Relaxed structures from a DFT study of interstitial H at the prismatic ⟨a⟩ edge dislocation in Ru (P63/mmc)

They can include metastable forms and reference structures, such as a clean host or a free molecule. Learned potentials proposed many of the starting structures, and made any amorphous part.

The defect in the dipole's cell (HRu648), relaxed in PBEsol with the first 430 atoms held:
649
Lattice="36.5623 0 0 1.2785 27.9945 0 0 0 8.4954" pbc="T T T"
Ru 13.59 1.647 0.001
Ru 35.95 1.571 0.001
Ru 2.203 1.706 0.001
Ru 5.069 1.844 0.001
Ru 10.767 1.772 0.001
Ru 7.897 1.909 0.001
Ru 0.657 3.914 0.001
Ru 15.121 3.865 0.001
Ru 12.313 3.998 0.001
Ru 3.474 4.056 0.001
Ru 9.509 4.143 0.001
Ru 6.395 4.243 0.001
Ru 19.352 6 0.001
Ru 32.933 6.026 0.001
Ru 16.627 6.112 0.001
Ru 35.669 6.143 0.001
Ru 13.882 6.231 0.001
Ru 1.887 6.271 0.001
Ru 4.671 6.44 0
Ru 8.126 6.424 0.002
Ru 11.076 6.373 0.001
Ru 23.445 8.224 0.001
Ru 26.122 8.202 0.002
Ru 28.802 8.229 0.001
Ru 20.774 8.295 0.001
Ru 31.477 8.304 0.001
Ru 18.115 8.397 0.001
Ru 34.137 8.417 0.001
Ru 15.479 8.521 0.001
Ru 36.764 8.554 0.001
Ru 2.775 8.739 0.001
Ru 12.884 8.674 0.001
Ru 5.314 8.927 0
Ru 10.343 8.872 0.001
Ru 7.816 8.973 0
Ru 24.787 10.545 0.002
Ru 27.44 10.544 0.001
Ru 22.142 10.601 0.001
Ru 30.089 10.6 0.002
Ru 19.509 10.702 0.001
Ru 32.725 10.705 0.001
Ru 16.89 10.828 0.001
Ru 35.343 10.842 0.001
Ru 1.378 11.002 0.001
Ru 14.286 10.968 0.001
Ru 11.699 11.111 0
Ru 3.963 11.15 0
Ru 9.12 11.232 0
Ru 6.54 11.268 0
Ru 23.478 12.915 0.002
Ru 26.106 12.871 0.002
Ru 28.738 12.902 0.002
Ru 20.863 13.015 0.002
Ru 31.356 13.002 0.001
Ru 18.256 13.143 0.001
Ru 33.964 13.14 0.001
Ru 15.657 13.281 0.001
Ru 36.562 13.297 0.001
Ru 2.6 13.446 0.001
Ru 13.059 13.422 0.001
Ru 10.453 13.534 0
Ru 5.211 13.555 0
Ru 7.834 13.588 0
Ru 22.201 15.318 0.001
Ru 32.605 15.429 0.001
Ru 19.609 15.453 0.001
Ru 17.01 15.596 0.001
Ru 35.2 15.591 0.001
Ru 1.245 15.732 0.001
Ru 14.404 15.726 0.001
Ru 3.868 15.844 0.001
Ru 11.784 15.834 0.001
Ru 6.508 15.903 0
Ru 9.151 15.898 0
Ru 18.384 17.911 0.001
Ru 15.769 18.034 0.001
Ru 36.43 18.025 0.001
Ru 2.503 18.141 0.001
Ru 13.133 18.141 0.001
Ru 5.159 18.216 0.001
Ru 7.822 18.243 0
Ru 10.483 18.217 0.001
Ru 17.189 20.329 0.001
Ru 1.092 20.422 0.001
Ru 14.523 20.439 0.001
Ru 3.776 20.514 0.001
Ru 11.845 20.524 0.001
Ru 6.469 20.566 0.001
Ru 9.158 20.57 0.001
Ru 15.982 22.708 0.001
Ru 2.343 22.786 0.001
Ru 13.249 22.813 0.001
Ru 5.077 22.868 0.001
Ru 7.804 22.904 0.001
Ru 10.526 22.884 0.001
Ru 3.651 25.136 0.001
Ru 14.694 25.067 0.001
Ru 6.417 25.216 0.001
Ru 9.171 25.229 0.001
Ru 11.925 25.176 0.001
Ru 16.175 27.292 0.001
Ru 2.173 27.36 0.001
Ru 13.38 27.418 0.001
Ru 4.981 27.483 0.001
Ru 10.567 27.534 0.001
Ru 7.786 27.562 0.001
Ru 14.957 0.839 2.125
Ru 0.827 0.902 2.125
Ru 3.659 1.037 2.125
Ru 12.157 0.965 2.125
Ru 6.496 1.134 2.125
Ru 9.307 1.102 2.125
Ru 16.472 3.05 2.125
Ru 35.86 3.106 2.125
Ru 2.108 3.243 2.125
Ru 13.678 3.187 2.125
Ru 10.872 3.315 2.124
Ru 4.968 3.399 2.125
Ru 7.934 3.515 2.124
Ru 17.957 5.288 2.125
Ru 34.339 5.323 2.125
Ru 0.541 5.446 2.125
Ru 15.217 5.404 2.125
Ru 12.43 5.527 2.125
Ru 3.346 5.568 2.125
Ru 6.318 5.638 2.125
Ru 9.603 5.611 2.124
Ru 22.092 7.472 2.125
Ru 30.161 7.484 2.125
Ru 19.414 7.556 2.125
Ru 32.845 7.577 2.125
Ru 16.748 7.666 2.125
Ru 35.508 7.695 2.125
Ru 1.57 7.84 2.125
Ru 14.112 7.795 2.125
Ru 4.108 8.04 2.125
Ru 6.596 8.019 2.122
Ru 11.534 7.96 2.124
Ru 9.025 8.075 2.125
Ru 23.453 9.779 2.125
Ru 26.115 9.755 2.125
Ru 28.778 9.782 2.125
Ru 20.803 9.855 2.125
Ru 31.433 9.858 2.125
Ru 18.169 9.961 2.125
Ru 34.069 9.974 2.125
Ru 15.552 10.085 2.125
Ru 36.681 10.11 2.125
Ru 12.957 10.219 2.124
Ru 2.706 10.267 2.124
Ru 5.28 10.43 2.124
Ru 10.38 10.374 2.124
Ru 7.823 10.495 2.124
Ru 24.786 12.099 2.125
Ru 27.429 12.095 2.126
Ru 22.152 12.162 2.125
Ru 30.068 12.155 2.125
Ru 19.533 12.269 2.125
Ru 32.691 12.267 2.125
Ru 16.926 12.399 2.125
Ru 35.298 12.409 2.125
Ru 14.328 12.541 2.125
Ru 1.331 12.571 2.125
Ru 3.927 12.704 2.124
Ru 11.735 12.678 2.124
Ru 6.529 12.803 2.124
Ru 9.135 12.777 2.124
Ru 26.103 14.41 2.126
Ru 28.726 14.444 2.126
Ru 23.483 14.462 2.125
Ru 20.877 14.573 2.125
Ru 31.336 14.554 2.125
Ru 18.28 14.714 2.125
Ru 33.936 14.703 2.125
Ru 15.679 14.852 2.125
Ru 36.534 14.86 2.125
Ru 2.579 14.997 2.124
Ru 13.073 14.981 2.124
Ru 5.198 15.096 2.124
Ru 7.83 15.126 2.124
Ru 10.457 15.081 2.124
Ru 19.65 17.027 2.125
Ru 17.046 17.167 2.125
Ru 35.156 17.157 2.125
Ru 1.212 17.295 2.125
Ru 14.427 17.294 2.125
Ru 3.847 17.399 2.124
Ru 11.796 17.395 2.124
Ru 6.497 17.454 2.124
Ru 9.149 17.451 2.124
Ru 18.457 19.474 2.125
Ru 15.822 19.598 2.125
Ru 2.46 19.695 2.125
Ru 13.163 19.7 2.124
Ru 5.136 19.769 2.124
Ru 7.815 19.795 2.124
Ru 10.493 19.772 2.124
Ru 17.312 21.883 2.125
Ru 1.005 21.973 2.125
Ru 14.585 21.995 2.125
Ru 3.73 22.066 2.125
Ru 6.45 22.121 2.124
Ru 9.16 22.127 2.124
Ru 11.872 22.081 2.124
Ru 2.289 24.333 2.125
Ru 16.049 24.255 2.125
Ru 5.052 24.422 2.124
Ru 10.537 24.442 2.125
Ru 13.284 24.367 2.125
Ru 7.796 24.463 2.124
Ru 14.748 26.611 2.125
Ru 3.606 26.682 2.125
Ru 11.949 26.733 2.125
Ru 6.4 26.777 2.125
Ru 9.174 26.795 2.124
Ru 13.59 1.647 4.249
Ru 35.95 1.571 4.249
Ru 2.203 1.706 4.249
Ru 5.069 1.844 4.248
Ru 10.767 1.772 4.249
Ru 7.897 1.909 4.248
Ru 0.657 3.914 4.249
Ru 15.121 3.864 4.249
Ru 12.313 3.998 4.249
Ru 3.474 4.056 4.248
Ru 9.509 4.143 4.249
Ru 6.395 4.243 4.249
Ru 19.352 6 4.249
Ru 32.933 6.026 4.249
Ru 16.627 6.112 4.249
Ru 35.669 6.143 4.249
Ru 13.882 6.231 4.248
Ru 1.887 6.271 4.248
Ru 4.671 6.439 4.248
Ru 8.126 6.424 4.25
Ru 11.076 6.373 4.249
Ru 23.445 8.224 4.249
Ru 26.122 8.202 4.249
Ru 28.802 8.229 4.249
Ru 20.774 8.295 4.249
Ru 31.477 8.304 4.249
Ru 18.115 8.397 4.249
Ru 34.137 8.417 4.249
Ru 15.479 8.521 4.249
Ru 36.764 8.554 4.249
Ru 2.775 8.739 4.248
Ru 12.884 8.674 4.248
Ru 5.314 8.927 4.248
Ru 10.343 8.872 4.249
Ru 7.816 8.973 4.247
Ru 24.787 10.545 4.249
Ru 27.44 10.544 4.249
Ru 22.142 10.601 4.249
Ru 30.089 10.6 4.249
Ru 19.509 10.702 4.249
Ru 32.725 10.705 4.249
Ru 16.89 10.828 4.249
Ru 35.343 10.842 4.249
Ru 1.378 11.002 4.248
Ru 14.286 10.968 4.249
Ru 11.699 11.111 4.248
Ru 3.963 11.15 4.248
Ru 9.12 11.232 4.248
Ru 6.54 11.268 4.248
Ru 23.478 12.915 4.249
Ru 26.106 12.871 4.249
Ru 28.738 12.902 4.249
Ru 20.863 13.015 4.249
Ru 31.356 13.002 4.249
Ru 18.256 13.143 4.249
Ru 33.964 13.14 4.249
Ru 15.657 13.281 4.249
Ru 36.562 13.297 4.249
Ru 2.6 13.446 4.248
Ru 13.059 13.422 4.248
Ru 10.453 13.534 4.248
Ru 5.211 13.555 4.248
Ru 7.834 13.588 4.248
Ru 22.201 15.318 4.249
Ru 32.605 15.429 4.249
Ru 19.609 15.453 4.249
Ru 17.01 15.596 4.249
Ru 35.2 15.591 4.249
Ru 1.245 15.732 4.248
Ru 14.404 15.726 4.248
Ru 3.868 15.844 4.248
Ru 11.784 15.834 4.248
Ru 6.508 15.903 4.248
Ru 9.151 15.898 4.248
Ru 18.384 17.911 4.249
Ru 15.769 18.034 4.249
Ru 36.43 18.025 4.249
Ru 2.503 18.141 4.248
Ru 13.133 18.141 4.248
Ru 5.159 18.216 4.248
Ru 7.822 18.243 4.248
Ru 10.483 18.217 4.248
Ru 17.189 20.329 4.249
Ru 1.092 20.422 4.249
Ru 14.523 20.439 4.248
Ru 3.776 20.514 4.248
Ru 11.845 20.524 4.248
Ru 6.469 20.566 4.248
Ru 9.158 20.57 4.248
Ru 15.982 22.708 4.249
Ru 2.343 22.786 4.249
Ru 13.249 22.813 4.248
Ru 5.077 22.868 4.248
Ru 7.804 22.904 4.248
Ru 10.526 22.884 4.248
Ru 3.651 25.136 4.249
Ru 14.694 25.067 4.249
Ru 6.417 25.216 4.248
Ru 9.171 25.229 4.248
Ru 11.925 25.176 4.248
Ru 16.175 27.292 4.249
Ru 2.173 27.36 4.249
Ru 13.38 27.418 4.249
Ru 4.981 27.483 4.249
Ru 10.567 27.534 4.248
Ru 7.786 27.562 4.248
Ru 14.957 0.839 6.372
Ru 0.827 0.902 6.372
Ru 3.659 1.037 6.372
Ru 12.157 0.965 6.373
Ru 6.496 1.134 6.372
Ru 9.307 1.102 6.372
Ru 16.472 3.05 6.373
Ru 35.86 3.106 6.372
Ru 2.108 3.243 6.372
Ru 13.678 3.187 6.373
Ru 10.872 3.315 6.372
Ru 4.968 3.399 6.372
Ru 7.934 3.515 6.372
Ru 17.957 5.288 6.373
Ru 34.339 5.323 6.372
Ru 0.541 5.446 6.372
Ru 15.217 5.404 6.373
Ru 12.43 5.527 6.373
Ru 3.346 5.568 6.373
Ru 6.318 5.638 6.373
Ru 9.602 5.611 6.372
Ru 22.092 7.472 6.373
Ru 30.161 7.484 6.373
Ru 19.414 7.556 6.373
Ru 32.845 7.577 6.372
Ru 16.748 7.666 6.373
Ru 35.508 7.695 6.373
Ru 1.57 7.84 6.373
Ru 14.112 7.795 6.372
Ru 4.108 8.04 6.372
Ru 6.596 8.019 6.37
Ru 11.534 7.96 6.372
Ru 9.025 8.075 6.372
Ru 23.453 9.779 6.373
Ru 26.115 9.755 6.373
Ru 28.778 9.782 6.373
Ru 20.803 9.855 6.373
Ru 31.433 9.858 6.373
Ru 18.169 9.961 6.373
Ru 34.069 9.974 6.373
Ru 15.552 10.085 6.372
Ru 36.681 10.11 6.372
Ru 12.957 10.219 6.372
Ru 2.706 10.267 6.372
Ru 5.28 10.43 6.371
Ru 10.38 10.374 6.372
Ru 7.823 10.495 6.371
Ru 24.786 12.099 6.373
Ru 27.429 12.095 6.373
Ru 22.152 12.162 6.373
Ru 30.068 12.155 6.373
Ru 19.533 12.269 6.373
Ru 32.691 12.267 6.373
Ru 16.926 12.399 6.372
Ru 35.298 12.409 6.372
Ru 14.328 12.541 6.372
Ru 1.331 12.571 6.372
Ru 3.927 12.704 6.372
Ru 11.735 12.678 6.372
Ru 6.529 12.803 6.371
Ru 9.135 12.777 6.371
Ru 26.103 14.41 6.373
Ru 28.726 14.444 6.373
Ru 23.483 14.462 6.373
Ru 20.877 14.573 6.373
Ru 31.336 14.554 6.373
Ru 18.28 14.714 6.372
Ru 33.936 14.703 6.373
Ru 15.679 14.852 6.372
Ru 36.534 14.86 6.372
Ru 2.579 14.997 6.372
Ru 13.073 14.981 6.372
Ru 5.198 15.096 6.371
Ru 7.83 15.126 6.372
Ru 10.457 15.081 6.371
Ru 19.65 17.027 6.373
Ru 17.046 17.167 6.372
Ru 35.156 17.157 6.373
Ru 1.212 17.295 6.372
Ru 14.427 17.294 6.372
Ru 3.847 17.399 6.372
Ru 11.796 17.395 6.372
Ru 6.497 17.454 6.372
Ru 9.149 17.451 6.372
Ru 18.457 19.474 6.373
Ru 15.822 19.598 6.372
Ru 2.46 19.695 6.372
Ru 13.163 19.7 6.372
Ru 5.136 19.769 6.372
Ru 7.815 19.795 6.372
Ru 10.493 19.772 6.372
Ru 17.312 21.883 6.372
Ru 1.005 21.973 6.372
Ru 14.585 21.995 6.372
Ru 3.73 22.066 6.372
Ru 6.45 22.121 6.372
Ru 9.16 22.127 6.372
Ru 11.872 22.081 6.372
Ru 2.289 24.333 6.372
Ru 16.049 24.255 6.372
Ru 5.052 24.422 6.372
Ru 10.537 24.442 6.372
Ru 13.284 24.367 6.372
Ru 7.796 24.463 6.372
Ru 14.748 26.611 6.372
Ru 3.606 26.682 6.372
Ru 11.949 26.733 6.372
Ru 6.4 26.777 6.372
Ru 9.174 26.795 6.372
Ru 24.767 1.198 0.002
Ru 27.538 1.217 0.001
Ru 21.989 1.261 0.001
Ru 30.337 1.319 0.001
Ru 19.19 1.385 0.001
Ru 33.14 1.441 0.001
Ru 16.395 1.512 0.001
Ru 26.141 3.533 0.002
Ru 20.653 3.629 0.002
Ru 23.4 3.553 0.001
Ru 28.888 3.576 0.001
Ru 17.89 3.741 0.001
Ru 31.651 3.667 0.001
Ru 34.427 3.784 0.001
Ru 22.066 5.914 0.002
Ru 24.777 5.869 0.001
Ru 27.488 5.875 0.002
Ru 30.207 5.932 0.001
Ru 24.801 15.219 0.002
Ru 27.408 15.195 0.002
Ru 30.009 15.295 0.002
Ru 26.113 17.498 0.003
Ru 23.556 17.622 0.002
Ru 28.655 17.572 0.003
Ru 31.231 17.733 0.002
Ru 20.979 17.774 0.001
Ru 33.818 17.888 0.001
Ru 24.911 19.918 0.002
Ru 22.4 20.035 0.002
Ru 27.334 19.976 0.008
Ru 29.829 19.959 -0.001
Ru 19.824 20.2 0.001
Ru 32.37 20.157 0
Ru 34.993 20.304 0.001
Ru 27.662 22.335 0.002
Ru 24.291 22.366 0
Ru 30.62 22.425 -0.001
Ru 21.497 22.468 0.001
Ru 18.715 22.591 0.001
Ru 33.407 22.553 0
Ru 36.166 22.677 0.001
Ru 25.952 24.437 0.02
Ru 29.036 24.589 0.015
Ru 23.061 24.683 0.001
Ru 20.251 24.81 0.001
Ru 31.836 24.758 0
Ru 17.465 24.946 0.001
Ru 34.651 24.895 0.001
Ru 37.433 25.022 0.001
Ru 24.622 26.893 0.005
Ru 27.443 26.881 0.021
Ru 21.778 27.029 0
Ru 30.293 26.969 0.004
Ru 33.118 27.097 0
Ru 18.978 27.158 0.001
Ru 35.926 27.23 0.001
Ru 26.153 0.431 2.132
Ru 23.37 0.459 2.126
Ru 28.962 0.517 2.126
Ru 20.558 0.577 2.125
Ru 31.769 0.64 2.125
Ru 17.762 0.705 2.125
Ru 34.58 0.772 2.125
Ru 22.014 2.819 2.125
Ru 24.768 2.765 2.125
Ru 27.522 2.78 2.125
Ru 19.245 2.928 2.125
Ru 30.289 2.864 2.125
Ru 33.071 2.979 2.125
Ru 23.413 5.112 2.126
Ru 26.134 5.092 2.125
Ru 28.861 5.13 2.125
Ru 20.689 5.183 2.125
Ru 31.595 5.213 2.125
Ru 24.78 7.426 2.125
Ru 27.47 7.431 2.125
Ru 27.396 16.73 2.127
Ru 24.816 16.764 2.126
Ru 22.237 16.884 2.126
Ru 29.972 16.851 2.126
Ru 32.559 16.996 2.125
Ru 26.119 19.024 2.129
Ru 23.592 19.125 2.125
Ru 28.62 19.076 2.126
Ru 21.052 19.321 2.125
Ru 31.161 19.264 2.125
Ru 33.736 19.444 2.125
Ru 36.363 19.582 2.125
Ru 22.835 21.614 2.126
Ru 25.794 21.578 2.115
Ru 29.31 21.554 2.124
Ru 32.07 21.726 2.124
Ru 20.048 21.765 2.125
Ru 34.839 21.856 2.124
Ru 27.568 23.743 2.118
Ru 24.396 23.841 2.128
Ru 30.488 23.94 2.127
Ru 21.619 24 2.124
Ru 18.812 24.131 2.125
Ru 33.29 24.088 2.123
Ru 36.08 24.215 2.125
Ru 26.028 26.072 2.13
Ru 23.169 26.222 2.126
Ru 28.887 26.151 2.129
Ru 20.344 26.349 2.124
Ru 31.742 26.296 2.126
Ru 34.558 26.43 2.124
Ru 17.542 26.485 2.125
Ru 37.364 26.559 2.125
Ru 24.765 1.199 4.248
Ru 27.54 1.218 4.248
Ru 21.989 1.26 4.249
Ru 30.336 1.318 4.25
Ru 19.189 1.385 4.249
Ru 33.14 1.442 4.249
Ru 16.395 1.512 4.249
Ru 26.141 3.532 4.249
Ru 20.653 3.629 4.249
Ru 23.401 3.552 4.249
Ru 28.887 3.575 4.25
Ru 17.89 3.741 4.249
Ru 31.651 3.667 4.249
Ru 34.427 3.784 4.249
Ru 22.066 5.915 4.249
Ru 24.777 5.868 4.249
Ru 27.488 5.875 4.249
Ru 30.207 5.932 4.249
Ru 24.8 15.219 4.25
Ru 27.407 15.195 4.25
Ru 30.01 15.296 4.249
Ru 23.556 17.622 4.25
Ru 31.231 17.733 4.249
Ru 20.979 17.774 4.249
Ru 33.817 17.888 4.249
Ru 24.911 19.919 4.248
Ru 22.4 20.035 4.249
Ru 29.828 19.959 4.248
Ru 19.823 20.2 4.249
Ru 32.369 20.159 4.249
Ru 34.993 20.303 4.248
Ru 27.656 22.336 4.222
Ru 24.302 22.369 4.247
Ru 30.62 22.425 4.245
Ru 21.496 22.469 4.248
Ru 18.716 22.591 4.249
Ru 33.407 22.553 4.248
Ru 36.166 22.677 4.249
Ru 25.994 24.448 4.245
Ru 28.998 24.591 4.243
Ru 23.054 24.682 4.248
Ru 20.253 24.81 4.249
Ru 31.842 24.758 4.247
Ru 17.464 24.946 4.248
Ru 34.649 24.895 4.249
Ru 37.433 25.022 4.249
Ru 24.628 26.889 4.244
Ru 27.442 26.854 4.245
Ru 21.778 27.03 4.249
Ru 30.288 26.964 4.246
Ru 33.118 27.098 4.249
Ru 18.979 27.158 4.248
Ru 35.926 27.23 4.248
Ru 26.113 17.498 4.251
Ru 28.655 17.572 4.251
Ru 27.334 19.973 4.258
Ru 27.571 23.698 6.346
Ru 26.153 0.435 6.37
Ru 23.371 0.456 6.373
Ru 28.961 0.515 6.372
Ru 20.557 0.577 6.373
Ru 31.769 0.64 6.373
Ru 17.762 0.705 6.373
Ru 34.58 0.772 6.373
Ru 22.013 2.82 6.373
Ru 24.768 2.765 6.373
Ru 27.522 2.779 6.373
Ru 19.245 2.928 6.373
Ru 30.29 2.865 6.373
Ru 33.071 2.979 6.373
Ru 23.413 5.112 6.373
Ru 26.134 5.091 6.373
Ru 28.861 5.13 6.373
Ru 20.689 5.182 6.373
Ru 31.596 5.213 6.372
Ru 24.78 7.426 6.373
Ru 27.469 7.431 6.373
Ru 27.396 16.729 6.374
Ru 24.816 16.764 6.373
Ru 22.237 16.884 6.373
Ru 29.972 16.85 6.373
Ru 32.559 16.996 6.373
Ru 26.118 19.023 6.377
Ru 23.592 19.125 6.372
Ru 28.622 19.074 6.375
Ru 21.052 19.32 6.373
Ru 31.162 19.261 6.372
Ru 33.737 19.444 6.372
Ru 36.363 19.582 6.373
Ru 22.834 21.613 6.371
Ru 25.795 21.574 6.369
Ru 29.301 21.553 6.37
Ru 32.069 21.724 6.372
Ru 20.048 21.766 6.373
Ru 34.838 21.856 6.372
Ru 24.392 23.835 6.367
Ru 30.493 23.934 6.367
Ru 21.62 24 6.373
Ru 18.812 24.131 6.372
Ru 33.29 24.088 6.373
Ru 36.08 24.215 6.372
Ru 26.001 26.082 6.352
Ru 23.174 26.222 6.371
Ru 28.907 26.157 6.356
Ru 20.342 26.349 6.373
Ru 31.737 26.295 6.372
Ru 34.559 26.429 6.373
Ru 17.542 26.485 6.372
Ru 37.364 26.559 6.372
H 27.42 25.262 7.483
